Monoclinic FrRbSe4 from first principles

FrRbSe4 was derived from FrRbO4 (C2/m; itself a constructed crystal) by replacing O by Se.

Structure relaxed by PBEsol in our DFT code. Also run on that structure: the hybrid HSE06 (VASP) and the hybrid HSE12 (VASP). Relaxed separately: r2SCAN (our DFT code).

Computing times, on virtual CPUs of a shared AMD EPYC server
Method | k-points | One run
PBEsol (our DFT code) | 9×9×5 | 1.7 min on 1 CPU
r2SCAN (our DFT code) | 9×9×5 | 88 s on 1 CPU
HSE06 (VASP) | 8×8×4 | not given
HSE12 (VASP) | 8×8×4 | not given
One run is the wall time to compute the 6-atom cell from scratch, at fixed geometry with those k-points, plus any analysis of its bands, orbitals and charges, which differs between methods. HSE06 (VASP) takes its exact exchange from every second k-point along each axis. HSE12 (VASP) takes its exact exchange from every second k-point along each axis.

The cell's proportions changed by 44% as it relaxed. HSE06 tends to make a metal's bands too wide and its moments too large, so a GGA is often nearer to measurement. HSE12 tends to make a metal's bands too wide and its moments too large, so a GGA is often nearer to measurement. HSE12 is a refit of the screened hybrid HSE06, with more exact exchange. The density of states is a broadened average over interpolated bands, and can be 20% or more from the value at the Fermi level itself.

The crystal is monoclinic (C2/m). Its primitive cell in POSCAR format:
FrRbSe4
1.0
4.303 -2.1808 -0.7079
4.303 2.1808 -0.7079
-5.1947 0 11.5106
Se Rb Fr
4 1 1
Direct
0.1219 0.1219 0.7587
0.8781 0.8781 0.2413
0.355 0.355 0.7177
0.645 0.645 0.2823
0.5 0.5 0.5
0 0 0

Property | PBEsol | HSE06 | r2SCAN | HSE12
Formation energy (eV/atom) | −0.602 | n/a | −0.719 | n/a
Volume per atom (Å³) | 33.33 | n/a | 35.83 | n/a
Density of states at E_F (states/eV per atom) | 0.34 | 0.25 | 0.43 | 0.23
Highest phonon at Γ (cm⁻¹) | 256 | n/a | 280 | n/a

It has no band gap in PBEsol, and the states at the Fermi level are mainly Se p. It has none in HSE06 or HSE12 either. The hybrid HSE06 in our DFT code has no result, as it relaxes the crystal to another structure. The hybrid HSE12 in our DFT code has no result, as it relaxes the crystal to another structure.

At 0 K, PBEsol finds almost no stiffness against one strain.